Relaxed structures from a DFT study of these cases:
- a Si dangling bond (backed by three Si) with B in place of the Si near the interface of HfO2 on Si(001)
- a Si dangling bond (backed by three Si) near the interface of HfO2 on Si(001)

They can include metastable forms and reference structures, such as a clean host or a free molecule. Learned potentials proposed many of the starting structures, and made any amorphous part.

A periodic cell (BH3Hf39O90Si103, charge -2), relaxed in r2SCAN:
236
Lattice="10.8885 0 0 0 10.8885 0 -0.3885 -0.5417 31.6355" pbc="T T T"
O 1.362 9.337 0.149
O 1.212 4.14 0.272
Si 7.659 8.378 0.383
Si 0.184 10.459 0.394
Si 2.419 3.056 0.546
Si 5.412 10.732 0.455
Si -0.006 5.176 0.648
Si 7.472 3.163 0.75
Si 5.853 4.957 0.718
Si 2.425 8.212 0.693
Si 1.252 1.295 1.686
Si 9.355 9.459 1.702
Si 6.578 1.331 1.887
Si 9.329 4.014 1.94
Si 4 4.083 1.929
Si 6.716 6.781 1.895
Si 3.961 9.499 1.882
Si 1.164 6.734 1.968
Si 8.05 -0.039 3.139
Si 2.574 -0.001 3.19
Si 10.748 2.587 3.164
Si 5.305 8.111 3.239
Si 10.655 8.133 3.215
Si 5.241 2.647 3.309
Si 2.609 5.423 3.277
Si 8.07 5.459 3.309
Si 1.183 9.502 4.542
Si 9.386 1.284 4.572
Si 1.218 3.998 4.551
Si 6.652 4.05 4.602
Si 3.934 6.784 4.637
Si 6.692 9.495 4.551
Si 3.897 1.297 4.651
Si 9.408 6.786 4.674
Si 5.313 -0.064 5.947
Si 8.029 2.668 5.937
Si 2.542 8.142 5.945
Si 10.729 -0.058 5.956
Si 2.549 2.675 5.982
Si 5.291 5.401 5.981
Si 10.783 5.38 5.954
Si 8.014 8.148 5.974
Si 1.192 1.308 7.326
Si 6.666 1.306 7.325
Si 3.927 4.033 7.348
Si 9.397 4.03 7.301
Si 1.229 6.749 7.348
Si 6.659 6.776 7.323
Si 3.933 9.471 7.305
Si 9.379 9.482 7.352
Si 8.04 5.408 8.648
Si 2.575 -0.053 8.655
Si 8.016 -0.049 8.717
Si 5.301 2.663 8.698
Si 10.74 2.679 8.687
Si 2.584 5.393 8.734
Si 5.281 8.11 8.685
Si 10.736 8.106 8.709
Si 3.904 1.292 10.044
Si 6.685 4.066 10.014
Si 1.239 9.48 10.041
Si 9.392 1.328 10.058
Si 1.207 4.012 10.088
Si 9.374 6.729 10.071
Si 3.963 6.752 10.089
Si 6.63 9.46 10.065
Si 5.245 -0.066 11.416
Si -0.106 -0.026 11.391
Si 2.566 2.627 11.446
Si 8.048 2.737 11.381
Si 5.336 5.368 11.43
Si 2.584 8.12 11.416
Si 7.964 8.061 11.413
Si -0.129 5.398 11.452
Si 6.605 1.408 12.646
Si 9.38 9.469 12.635
Si 3.966 3.985 12.765
Si 9.4 4.04 12.841
Si 1.279 6.743 12.797
Si 3.907 9.454 12.843
Si 1.224 1.279 12.879
Si 6.648 6.702 12.879
Si 8.006 0.024 13.812
Si -0.133 8.144 14.017
Si 2.683 5.395 14.135
Si -0.084 2.718 14.232
Si 5.309 2.659 14.151
Si 5.2 8.025 14.214
Si 2.538 -0.12 14.284
Si 8.053 5.363 14.263
Si 6.697 9.57 15.156
Si 9.279 1.27 15.312
Si 9.555 6.755 15.458
Si 3.989 1.276 15.583
Si 6.611 4.009 15.624
Si 1.345 4.117 15.579
Si 1.265 9.2 15.585
Si 3.764 6.776 15.732
B 1.964 7.463 16.258
Si 8.161 8.327 16.405
Si 10.43 10.538 16.532
Si 5.595 -0.021 16.743
Si 0.582 6.069 16.708
Si 7.714 2.266 16.771
Si 2.95 2.958 16.89
Si 5.127 5.232 17.091
O 9.217 9.474 17.199
O 7.039 7.646 17.341
O 6.673 1.09 17.359
O 4.07 3.998 17.635
O 10.615 0.428 18.002
H 8.426 2.822 17.951
O 5.045 9.886 17.978
O 0.16 5.609 18.238
O 2.413 2.322 18.322
O 5.76 5.767 18.531
Hf 5.973 8.01 18.974
Hf 9.227 10.244 19.249
Hf 0.99 1.396 19.411
O 7.695 9.022 19.407
O 3.872 7.896 19.528
O 1.67 10.291 19.529
O 10.611 2.885 19.729
Hf 3.67 9.991 19.663
O 8.614 6.199 19.826
O 8.09 0.912 19.852
O 4.322 1.064 19.935
Hf 10.173 4.919 19.854
O 5.963 3.022 20.011
Hf 3.926 3.175 20.094
O 10.102 8.775 20.282
O 2.466 4.562 20.449
Hf 6.825 4.984 20.373
O 8.515 3.816 20.538
O 5.458 9.732 20.626
Hf 6.249 0.904 20.739
O 6.516 7.146 20.708
O 10.483 0.411 20.756
O 2.067 1.967 21.046
O 4.802 5.079 21
Hf 3.318 6.619 21.072
Hf 8.377 7.862 21.127
Hf 9.206 2.073 21.289
Hf 0.847 9.597 21.441
O 0.324 5.287 21.504
O 1.5 7.66 21.558
O 2.941 10.089 21.618
O 7.578 9.942 21.894
O 7.329 1.976 22.129
O 4.021 2.908 22.183
Hf 1.655 3.807 22.229
O 4.402 7.664 22.281
O 6.891 4.971 22.438
O 9.121 6.368 22.409
O -0.24 2.829 22.528
O 5.257 0.52 22.626
Hf 3.211 0.911 22.679
Hf 5.67 9.117 22.712
O 10.151 8.744 22.825
O 3.021 5.437 22.897
Hf 0.144 6.771 22.964
Hf 5.011 4.531 23.152
O 7.383 7.976 23.223
O 1.036 -0.266 23.259
O 9.18 0.783 23.425
O 2.026 2.259 23.648
Hf 8.597 9.761 23.689
Hf 0.191 1.482 24.048
Hf 6.803 1.504 24.032
O 0.846 5.047 24.029
Hf 7.808 6.02 23.979
O 6.02 3.262 24.319
O 1.629 7.729 24.324
O 3.301 -0.232 24.45
O 6.629 10.375 24.442
O 5.698 5.995 24.483
O 4.94 8.586 24.726
O 9.923 6.663 24.821
Hf 2.608 5.98 24.904
O 3.653 4.225 25.066
O 8.526 4.429 25.187
Hf 1.655 9.595 25.204
O 0.224 2.86 25.511
O 5.115 1.379 25.566
Hf 10.493 4.807 25.734
O 8.831 9.617 25.687
O 0.726 0.413 25.774
O 7.968 1.519 25.76
O 7.628 7.041 25.824
Hf 4.805 10.299 25.831
Hf 5.65 7.26 26.069
Hf 4.339 2.993 26.407
O 1.395 5.637 26.511
O 3.64 6.813 26.471
Hf 9.395 7.776 26.538
O 0.331 8.722 26.694
O 3.062 9.483 26.733
Hf 7.77 3.293 26.815
O 5.909 4.184 26.874
O 6.212 9.203 27.028
Hf 7.991 -0.122 27.284
Hf 0.454 1.827 27.33
O 2.472 2.695 27.34
O 9.75 3.381 27.333
O 9.882 5.995 27.491
O 9.809 0.488 27.847
O 4.487 0.338 27.91
O 7.1 1.719 28.021
Hf 2.291 6.636 28.077
O 6.079 6.739 28.103
O 8.885 8.89 28.199
O 1.424 0.212 28.526
O 7.806 4.343 28.718
O 3.643 5.283 28.681
Hf -0.083 9.713 28.663
Hf 3.111 9.914 28.715
O 4.708 2.953 28.754
Hf 5.829 4.889 28.863
O 1.639 8.44 28.947
Hf 10.051 4.618 29
O 0.495 2.963 29.081
O 6.937 -0.437 29.16
Hf 2.468 3.609 29.16
O 1.167 5.352 29.163
Hf 6.381 8.486 29.163
Hf 5.622 1.168 29.265
O 4.409 8.515 29.281
O 7.496 7.36 30.485
O 10.23 10.209 30.508
O 4.515 0.044 30.7
O 2.764 2.413 30.731
O 5.382 4.843 30.791
H 7.288 2.268 30.908
O 9.775 5.087 30.91
H 2.684 6.988 31.171
O 6.13 9.035 31.597

A periodic cell (BH3Hf39O90Si103, charge -1, net moment 1 μB), relaxed in r2SCAN:
236
Lattice="10.8885 0 0 0 10.8885 0 -0.3885 -0.5417 31.6355" pbc="T T T"
O 1.358 9.338 0.152
O 1.21 4.139 0.272
Si 7.658 8.377 0.377
Si 0.182 10.463 0.393
Si 5.398 10.72 0.438
Si 2.42 3.059 0.539
Si -0.006 5.176 0.646
Si 7.471 3.166 0.74
Si 5.851 4.96 0.715
Si 2.42 8.21 0.686
Si 1.253 1.298 1.679
Si 9.351 9.461 1.695
Si 6.569 1.329 1.864
Si 9.326 4.015 1.932
Si 3.998 4.087 1.924
Si 6.716 6.783 1.891
Si 3.957 9.495 1.876
Si 1.162 6.734 1.963
Si 8.043 -0.036 3.123
Si 2.573 0 3.18
Si 10.748 2.588 3.154
Si 5.304 8.112 3.231
Si 10.653 8.136 3.206
Si 5.24 2.648 3.294
Si 2.608 5.426 3.271
Si 8.07 5.46 3.301
Si 1.216 4.001 4.54
Si 1.181 9.505 4.532
Si 6.69 9.498 4.539
Si 3.897 1.3 4.637
Si 9.381 1.286 4.557
Si 6.65 4.051 4.588
Si 3.933 6.788 4.629
Si 9.406 6.789 4.664
Si 5.313 -0.06 5.934
Si 10.725 -0.056 5.942
Si 8.027 2.671 5.923
Si 10.782 5.383 5.943
Si 2.541 8.147 5.937
Si 2.549 2.678 5.968
Si 5.289 5.401 5.968
Si 8.011 8.151 5.961
Si 1.188 1.312 7.309
Si 6.663 1.31 7.311
Si 3.925 4.036 7.334
Si 9.393 4.033 7.286
Si 1.226 6.753 7.334
Si 6.655 6.778 7.308
Si 3.934 9.479 7.292
Si 9.376 9.485 7.337
Si 2.573 -0.046 8.641
Si 8.036 5.41 8.633
Si 8.013 -0.046 8.703
Si 5.298 2.667 8.684
Si 10.736 2.682 8.67
Si 2.582 5.395 8.719
Si 5.279 8.116 8.669
Si 10.731 8.11 8.692
Si 3.907 1.296 10.034
Si 9.39 1.333 10.042
Si 6.684 4.066 10.001
Si 1.236 9.484 10.021
Si 1.203 4.014 10.071
Si 9.37 6.733 10.054
Si 3.961 6.757 10.07
Si 6.626 9.466 10.053
Si 5.243 -0.063 11.41
Si -0.106 -0.022 11.375
Si 2.563 2.635 11.435
Si 8.044 2.735 11.373
Si 5.334 5.376 11.413
Si 10.745 5.392 11.433
Si 2.583 8.128 11.4
Si 7.963 8.064 11.405
Si 6.604 1.407 12.645
Si 9.385 9.473 12.622
Si 3.958 4.005 12.748
Si 9.393 4.04 12.83
Si 1.261 6.747 12.762
Si 3.902 9.459 12.831
Si 1.221 1.283 12.862
Si 6.639 6.708 12.866
Si 8.008 0.022 13.824
Si -0.151 8.141 14.008
Si 5.296 2.672 14.148
Si 2.668 5.394 14.12
Si -0.092 2.719 14.218
Si 5.194 8.034 14.206
Si 2.538 -0.116 14.274
Si 8.043 5.361 14.254
Si 6.695 9.562 15.157
Si 9.29 1.269 15.317
Si 9.543 6.748 15.459
Si 3.982 1.278 15.576
Si 6.604 4.016 15.623
Si 1.331 4.115 15.571
Si 1.249 9.216 15.581
Si 3.769 6.774 15.724
B 1.967 7.48 16.313
Si 8.149 8.318 16.425
Si 10.412 10.525 16.556
Si 5.585 -0.026 16.748
Si 0.56 6.05 16.732
Si 7.714 2.27 16.783
Si 2.937 2.951 16.894
Si 5.113 5.226 17.102
O 9.203 9.467 17.206
O 6.67 1.088 17.343
O 7.013 7.638 17.337
O 4.056 3.995 17.617
O 10.605 0.417 18.011
H 8.414 2.825 17.969
O 5.031 9.884 17.972
O 2.391 2.308 18.307
O 0.163 5.607 18.26
O 5.74 5.764 18.531
Hf 5.964 8.004 18.995
Hf 9.22 10.241 19.276
Hf 0.989 1.395 19.433
O 7.695 9.01 19.403
O 3.867 7.892 19.526
O 1.665 10.285 19.529
O 10.602 2.877 19.731
Hf 3.666 9.992 19.677
O 8.607 6.183 19.825
O 8.086 0.913 19.86
O 4.329 1.059 19.93
Hf 10.167 4.908 19.884
O 5.97 3.019 20.014
Hf 3.935 3.169 20.138
O 10.1 8.766 20.292
Hf 6.828 4.97 20.396
O 2.469 4.556 20.459
O 8.52 3.808 20.577
O 5.462 9.719 20.622
O 6.515 7.132 20.713
O 10.48 0.403 20.765
Hf 6.249 0.89 20.754
O 4.805 5.069 21.015
O 2.073 1.964 21.054
Hf 3.319 6.615 21.087
Hf 8.375 7.855 21.138
Hf 9.202 2.057 21.321
O 0.329 5.285 21.517
Hf 0.849 9.591 21.454
O 1.505 7.655 21.563
O 2.942 10.081 21.622
O 7.587 9.936 21.886
O 7.318 1.966 22.146
O 4.031 2.896 22.203
Hf 1.657 3.809 22.249
O 4.406 7.664 22.285
O 9.126 6.368 22.408
O -0.234 2.829 22.534
O 6.896 4.962 22.454
O 5.249 0.498 22.631
Hf 3.203 0.894 22.704
Hf 5.675 9.116 22.726
O 10.165 8.748 22.837
O 3.025 5.438 22.905
Hf 0.149 6.773 22.976
Hf 5.013 4.532 23.174
O 7.393 7.976 23.221
O 1.053 -0.252 23.256
O 9.193 0.782 23.41
O 2.03 2.263 23.659
Hf 8.603 9.764 23.695
O 0.853 5.048 24.037
Hf 7.819 6.019 23.989
Hf 0.195 1.483 24.061
Hf 6.796 1.501 24.054
O 6.009 3.261 24.347
O 1.633 7.733 24.329
O 6.645 10.37 24.439
O 3.302 -0.237 24.465
O 5.711 5.998 24.488
O 4.947 8.589 24.732
O 9.928 6.664 24.825
Hf 2.612 5.988 24.917
O 3.659 4.235 25.069
O 8.534 4.429 25.193
Hf 1.658 9.591 25.228
O 0.234 2.863 25.519
O 5.121 1.366 25.572
Hf 10.503 4.809 25.744
O 8.847 9.621 25.689
O 0.726 0.41 25.779
O 7.981 1.521 25.758
O 7.638 7.048 25.824
Hf 4.8 10.293 25.853
Hf 5.66 7.26 26.076
Hf 4.357 2.998 26.402
O 1.402 5.648 26.521
O 3.649 6.821 26.475
Hf 9.402 7.778 26.547
O 0.341 8.719 26.708
Hf 7.783 3.295 26.824
O 3.062 9.487 26.753
O 5.922 4.189 26.878
O 6.221 9.202 27.032
Hf 8.002 -0.124 27.29
Hf 0.467 1.83 27.339
O 2.489 2.699 27.337
O 9.762 3.384 27.339
O 9.887 5.997 27.495
O 4.494 0.336 27.918
O 9.816 0.494 27.852
O 7.101 1.715 28.015
Hf 2.309 6.651 28.089
O 6.098 6.738 28.102
O 8.891 8.896 28.202
O 1.432 0.218 28.532
O 7.816 4.339 28.724
O 3.658 5.289 28.679
Hf -0.073 9.719 28.669
O 4.72 2.956 28.755
Hf 3.122 9.922 28.751
Hf 5.842 4.891 28.866
Hf 10.068 4.624 29.005
O 1.646 8.451 28.967
O 0.512 2.97 29.083
O 6.94 -0.437 29.167
Hf 2.486 3.616 29.155
O 1.182 5.361 29.167
Hf 6.383 8.485 29.163
Hf 5.63 1.169 29.265
O 4.406 8.489 29.266
O 7.5 7.357 30.482
O 10.228 10.218 30.51
O 4.484 0.012 30.675
O 2.775 2.419 30.731
O 5.378 4.851 30.792
H 7.294 2.277 30.898
O 9.777 5.096 30.912
H 2.68 6.989 31.164
O 6.122 9.027 31.587

A periodic cell (BH3Hf39O90Si103, charge +1, net moment 1 μB), relaxed in r2SCAN:
236
Lattice="10.8885 0 0 0 10.8885 0 -0.3885 -0.5417 31.6355" pbc="T T T"
O 1.349 9.34 0.159
O 1.205 4.138 0.279
Si 7.656 8.379 0.375
Si 0.177 10.468 0.393
Si 5.386 10.716 0.426
Si 2.421 3.064 0.533
Si -0.009 5.179 0.643
Si 7.468 3.17 0.73
Si 5.848 4.962 0.713
Si 2.414 8.209 0.678
Si 1.253 1.302 1.672
Si 9.347 9.466 1.692
Si 6.56 1.332 1.847
Si 9.32 4.016 1.925
Si 3.995 4.093 1.921
Si 6.715 6.785 1.888
Si 3.951 9.494 1.869
Si 1.159 6.737 1.959
Si 8.035 -0.03 3.111
Si 10.746 2.591 3.143
Si 2.57 0.003 3.171
Si 5.301 8.115 3.223
Si 10.65 8.14 3.199
Si 5.238 2.65 3.284
Si 2.604 5.431 3.265
Si 8.068 5.461 3.294
Si 9.377 1.29 4.541
Si 1.211 4.004 4.527
Si 1.179 9.508 4.519
Si 6.686 9.503 4.525
Si 3.895 1.303 4.623
Si 6.648 4.052 4.576
Si 3.93 6.793 4.618
Si 9.404 6.792 4.652
Si 5.311 -0.054 5.923
Si 10.72 -0.052 5.929
Si 8.025 2.674 5.913
Si 10.778 5.385 5.934
Si 2.54 8.155 5.931
Si 8.007 8.156 5.948
Si 2.545 2.682 5.954
Si 5.285 5.405 5.955
Si 1.185 1.316 7.288
Si 6.661 1.315 7.294
Si 3.92 4.04 7.313
Si 9.389 4.037 7.272
Si 1.222 6.757 7.314
Si 6.651 6.782 7.289
Si 3.935 9.489 7.281
Si 9.371 9.489 7.318
Si 2.571 -0.034 8.633
Si 8.027 5.413 8.621
Si 8.01 -0.042 8.692
Si 5.293 2.674 8.67
Si 10.733 2.682 8.658
Si 2.577 5.398 8.704
Si 5.282 8.123 8.659
Si 10.727 8.114 8.678
Si 3.906 1.312 10.021
Si 9.385 1.335 10.025
Si 1.199 4.016 10.047
Si 6.675 4.068 9.985
Si 9.362 6.739 10.03
Si 3.957 6.762 10.044
Si 1.231 9.49 9.996
Si 6.629 9.474 10.042
Si 5.243 -0.052 11.404
Si -0.105 -0.018 11.364
Si 2.56 2.653 11.436
Si 8.034 2.734 11.363
Si 5.33 5.391 11.4
Si 10.724 5.383 11.411
Si 2.58 8.136 11.376
Si 7.971 8.071 11.406
Si 6.599 1.414 12.64
Si 9.396 9.481 12.62
Si 3.96 4.031 12.74
Si 1.244 6.745 12.708
Si 1.218 1.289 12.841
Si 9.379 4.038 12.812
Si 6.638 6.715 12.848
Si 3.896 9.466 12.802
Si 8.006 0.025 13.841
Si -0.16 8.11 14.001
Si 2.621 5.402 14.108
Si -0.113 2.71 14.202
Si 5.293 2.687 14.152
Si 8.022 5.352 14.247
Si 5.195 8.054 14.187
Si 2.548 -0.102 14.253
Si 6.68 9.569 15.152
Si 9.288 1.272 15.329
Si 9.512 6.736 15.449
Si 3.978 1.286 15.549
Si 1.301 4.098 15.544
Si 6.599 4.02 15.63
Si 1.244 9.248 15.558
Si 3.799 6.777 15.701
B 1.965 7.471 16.252
Si 8.118 8.313 16.455
Si 10.381 10.511 16.579
Si 0.51 6.006 16.747
Si 5.569 -0.023 16.763
Si 7.712 2.276 16.809
Si 2.913 2.937 16.89
Si 5.099 5.206 17.118
O 9.183 9.45 17.201
O 6.659 1.091 17.328
O 6.965 7.628 17.322
O 4.025 3.991 17.567
O 10.597 0.391 18.015
H 8.404 2.826 17.999
O 5 9.885 17.952
O 2.345 2.268 18.256
O 0.187 5.625 18.282
O 5.699 5.763 18.528
Hf 5.948 7.994 19.035
Hf 9.213 10.237 19.308
O 7.698 8.99 19.385
Hf 0.989 1.394 19.465
O 3.854 7.886 19.513
O 1.659 10.274 19.525
O 10.594 2.872 19.717
Hf 3.659 9.997 19.7
O 8.603 6.158 19.812
O 8.084 0.916 19.862
O 4.347 1.054 19.921
Hf 10.162 4.893 19.922
O 5.989 3.02 20.016
Hf 3.961 3.163 20.221
O 10.101 8.753 20.298
Hf 6.844 4.947 20.441
O 2.482 4.544 20.473
O 8.539 3.8 20.637
O 5.472 9.692 20.605
O 6.52 7.11 20.719
O 10.478 0.394 20.771
Hf 6.255 0.859 20.774
O 4.817 5.054 21.045
O 2.09 1.961 21.058
Hf 3.318 6.606 21.108
Hf 8.379 7.849 21.154
Hf 9.2 2.033 21.365
O 0.339 5.281 21.528
Hf 0.851 9.579 21.471
O 1.512 7.647 21.568
O 2.944 10.07 21.625
O 7.603 9.925 21.865
O 7.306 1.946 22.166
O 4.055 2.873 22.242
Hf 1.659 3.811 22.278
O 4.413 7.664 22.285
O 9.133 6.363 22.401
O -0.222 2.825 22.536
O 6.908 4.942 22.482
O 5.24 0.458 22.632
Hf 3.193 0.866 22.744
Hf 5.683 9.108 22.749
O 10.178 8.748 22.84
O 3.03 5.439 22.915
Hf 0.155 6.773 22.992
O 1.073 -0.239 23.25
Hf 5.02 4.536 23.215
O 7.409 7.976 23.218
O 9.212 0.78 23.39
O 2.034 2.265 23.671
Hf 8.611 9.767 23.705
O 0.859 5.045 24.044
Hf 7.838 6.018 24.007
Hf 0.201 1.482 24.079
Hf 6.788 1.498 24.085
O 1.634 7.736 24.334
O 6.002 3.26 24.391
O 6.669 10.363 24.431
O 3.301 -0.249 24.486
O 5.729 6.005 24.496
O 4.96 8.592 24.737
O 9.932 6.663 24.826
Hf 2.616 5.996 24.936
O 3.669 4.246 25.075
O 8.544 4.429 25.2
Hf 1.659 9.581 25.262
O 0.246 2.864 25.53
O 5.125 1.349 25.575
O 8.872 9.625 25.69
O 0.726 0.405 25.785
O 7.998 1.523 25.754
Hf 10.513 4.807 25.758
O 7.65 7.058 25.825
Hf 4.794 10.283 25.881
Hf 5.672 7.261 26.09
Hf 4.378 3.001 26.401
O 1.409 5.659 26.532
O 3.659 6.831 26.479
Hf 9.41 7.778 26.561
O 0.354 8.71 26.728
Hf 7.795 3.299 26.836
O 3.063 9.486 26.776
O 5.935 4.199 26.886
O 6.231 9.202 27.035
Hf 8.016 -0.123 27.298
O 2.507 2.703 27.335
O 9.774 3.388 27.347
Hf 0.481 1.832 27.353
O 9.892 5.997 27.5
O 4.499 0.332 27.926
O 9.825 0.499 27.86
O 7.1 1.711 28.006
Hf 2.324 6.666 28.105
O 6.118 6.74 28.104
O 8.896 8.903 28.206
O 1.439 0.223 28.542
O 7.825 4.333 28.733
O 3.672 5.298 28.679
Hf -0.064 9.724 28.681
O 4.733 2.959 28.756
Hf 3.131 9.93 28.788
Hf 5.855 4.896 28.872
Hf 10.084 4.628 29.011
O 1.653 8.463 28.992
O 0.529 2.978 29.087
O 6.945 -0.434 29.175
Hf 2.505 3.625 29.151
O 1.195 5.37 29.174
Hf 6.387 8.486 29.166
Hf 5.639 1.172 29.265
O 4.409 8.474 29.259
O 7.503 7.357 30.485
O 10.222 10.23 30.516
O 4.46 -0.006 30.661
O 2.787 2.428 30.733
O 5.372 4.858 30.796
H 7.298 2.283 30.891
O 9.776 5.106 30.915
H 2.676 6.987 31.16
O 6.117 9.027 31.589

A periodic cell (BH3Hf39O90Si103, charge +2), relaxed in r2SCAN:
236
Lattice="10.8885 0 0 0 10.8885 0 -0.3885 -0.5417 31.6355" pbc="T T T"
O 1.349 9.351 0.162
O 1.197 4.142 0.291
Si 7.654 8.391 0.376
Si 0.174 10.475 0.387
Si 5.389 10.731 0.427
Si 2.417 3.072 0.53
Si 10.872 5.187 0.639
Si 7.469 3.178 0.728
Si 5.848 4.969 0.709
Si 2.415 8.218 0.672
Si 1.247 1.312 1.667
Si 9.345 9.476 1.692
Si 6.558 1.347 1.85
Si 9.313 4.028 1.927
Si 3.992 4.101 1.919
Si 6.711 6.795 1.885
Si 3.948 9.506 1.864
Si 1.155 6.747 1.951
Si 8.031 -0.019 3.112
Si 10.741 2.601 3.14
Si 2.564 0.013 3.167
Si 5.295 8.127 3.219
Si 10.645 8.15 3.196
Si 5.234 2.664 3.287
Si 2.596 5.441 3.261
Si 8.06 5.473 3.295
Si 9.376 1.297 4.536
Si 1.208 4.01 4.52
Si 1.179 9.514 4.511
Si 6.683 9.511 4.52
Si 3.892 1.309 4.616
Si 6.647 4.061 4.576
Si 3.929 6.799 4.609
Si 9.403 6.8 4.647
Si 5.307 -0.046 5.922
Si 10.717 -0.045 5.929
Si 8.022 2.682 5.915
Si 10.774 5.392 5.933
Si 2.536 8.162 5.929
Si 8.003 8.165 5.947
Si 2.54 2.69 5.952
Si 5.28 5.415 5.957
Si 1.187 1.318 7.281
Si 6.661 1.317 7.289
Si 3.92 4.043 7.306
Si 9.392 4.039 7.268
Si 1.224 6.759 7.307
Si 6.654 6.786 7.284
Si 3.936 9.49 7.275
Si 9.372 9.492 7.312
Si 2.569 -0.031 8.634
Si 8.025 5.417 8.623
Si 8.008 -0.037 8.694
Si 5.291 2.679 8.671
Si 10.733 2.687 8.659
Si 2.575 5.402 8.705
Si 5.282 8.128 8.661
Si 10.726 8.118 8.679
Si 3.908 1.312 10.014
Si 9.389 1.335 10.02
Si 1.203 4.015 10.044
Si 6.676 4.069 9.98
Si 9.366 6.739 10.025
Si 3.96 6.762 10.037
Si 1.232 9.49 9.991
Si 6.633 9.474 10.039
Si 5.244 -0.05 11.407
Si -0.106 -0.017 11.367
Si 2.562 2.652 11.44
Si 8.035 2.736 11.364
Si 5.33 5.393 11.403
Si 10.725 5.384 11.415
Si 2.581 8.136 11.376
Si 7.974 8.073 11.412
Si 6.604 1.41 12.635
Si 9.405 9.475 12.62
Si 3.966 4.027 12.736
Si 1.251 6.741 12.703
Si 1.221 1.286 12.838
Si 9.381 4.037 12.809
Si 6.643 6.713 12.846
Si 3.899 9.464 12.796
Si 8.012 0.023 13.851
Si -0.151 8.106 14.01
Si 2.625 5.4 14.112
Si -0.116 2.706 14.204
Si 5.302 2.688 14.157
Si 5.195 8.055 14.191
Si 2.551 -0.106 14.255
Si 8.021 5.349 14.253
Si 6.671 9.573 15.147
Si 9.287 1.275 15.337
Si 9.508 6.735 15.445
Si 3.98 1.288 15.533
Si 1.293 4.099 15.531
Si 6.6 4.022 15.636
Si 1.246 9.251 15.566
Si 3.8 6.778 15.702
B 1.968 7.476 16.258
Si 8.11 8.316 16.471
Si 10.379 10.513 16.588
Si 5.566 -0.02 16.774
Si 7.713 2.282 16.822
Si 0.512 6.013 16.759
Si 2.905 2.937 16.891
Si 5.095 5.207 17.124
O 9.18 9.447 17.195
O 6.658 1.094 17.323
O 6.947 7.625 17.312
O 4.016 3.992 17.548
O 4.991 9.885 17.943
O 10.59 0.387 18.02
H 8.404 2.83 18.012
O 2.33 2.248 18.232
O 0.195 5.618 18.284
O 5.691 5.761 18.531
Hf 5.946 7.986 19.053
Hf 9.213 10.235 19.32
O 7.702 8.979 19.374
Hf 0.991 1.391 19.476
O 3.853 7.881 19.511
O 1.657 10.269 19.522
O 10.594 2.868 19.713
Hf 3.654 9.992 19.704
O 8.601 6.147 19.804
O 8.084 0.915 19.861
O 4.354 1.047 19.917
Hf 10.16 4.885 19.932
O 5.997 3.018 20.01
Hf 3.975 3.156 20.25
O 10.104 8.745 20.295
O 2.49 4.535 20.476
Hf 6.85 4.937 20.455
O 5.477 9.678 20.595
O 8.546 3.795 20.655
O 6.525 7.102 20.726
O 10.479 0.388 20.774
Hf 6.257 0.842 20.777
O 2.1 1.957 21.06
O 4.823 5.045 21.056
Hf 3.316 6.597 21.113
Hf 8.386 7.845 21.157
Hf 9.198 2.023 21.377
O 0.345 5.277 21.528
Hf 0.851 9.57 21.474
O 1.515 7.64 21.568
O 2.944 10.063 21.623
O 7.611 9.918 21.854
O 7.299 1.936 22.168
O 4.071 2.857 22.257
Hf 1.657 3.806 22.284
O 4.413 7.659 22.283
O 9.134 6.355 22.394
O -0.219 2.82 22.535
O 6.912 4.931 22.491
O 5.238 0.436 22.629
Hf 3.193 0.852 22.754
O 10.177 8.741 22.835
Hf 5.685 9.097 22.752
O 3.032 5.432 22.917
Hf 0.155 6.768 22.994
O 1.075 -0.244 23.25
Hf 5.024 4.531 23.228
O 7.416 7.974 23.217
O 9.216 0.778 23.382
O 2.036 2.259 23.672
Hf 8.613 9.765 23.705
O 0.859 5.039 24.043
Hf 7.841 6.016 24.009
Hf 0.203 1.477 24.082
Hf 6.784 1.494 24.089
O 1.631 7.73 24.334
O 6.01 3.261 24.41
O 6.677 10.357 24.429
O 3.297 -0.261 24.489
O 5.732 6.005 24.495
O 4.963 8.589 24.734
O 9.93 6.66 24.823
Hf 2.616 5.992 24.937
O 3.671 4.242 25.074
O 8.546 4.427 25.197
Hf 1.656 9.573 25.265
O 0.248 2.86 25.53
O 5.119 1.341 25.563
O 8.002 1.52 25.749
O 8.881 9.623 25.688
O 0.726 0.398 25.786
Hf 10.513 4.801 25.756
O 7.65 7.054 25.826
Hf 4.794 10.278 25.881
Hf 5.672 7.257 26.09
Hf 4.38 2.997 26.398
O 1.407 5.653 26.53
O 3.657 6.829 26.478
Hf 9.409 7.774 26.561
O 0.357 8.701 26.736
Hf 7.791 3.3 26.829
O 3.064 9.478 26.778
O 5.931 4.202 26.887
O 6.233 9.201 27.032
Hf 8.018 -0.121 27.292
O 2.507 2.702 27.332
O 9.77 3.384 27.346
Hf 0.481 1.829 27.354
O 9.891 5.992 27.497
O 4.496 0.334 27.92
O 9.825 0.496 27.859
O 7.095 1.712 27.994
Hf 2.314 6.664 28.101
O 6.117 6.742 28.104
O 8.893 8.899 28.204
O 1.438 0.22 28.544
O 7.822 4.333 28.73
O 3.668 5.303 28.68
Hf -0.065 9.721 28.678
O 4.73 2.962 28.757
Hf 3.13 9.927 28.784
Hf 5.852 4.898 28.868
Hf 10.079 4.625 29.007
O 1.656 8.461 28.998
O 0.528 2.977 29.087
Hf 2.504 3.627 29.144
O 6.949 -0.429 29.171
O 1.19 5.369 29.174
Hf 6.398 8.491 29.156
Hf 5.637 1.173 29.256
O 4.424 8.494 29.274
O 7.505 7.367 30.49
O 10.213 10.231 30.514
O 4.467 0.014 30.669
O 2.784 2.439 30.736
O 5.369 4.864 30.796
H 7.311 2.289 30.895
O 9.767 5.108 30.913
H 2.679 6.995 31.157
O 6.124 9.043 31.608
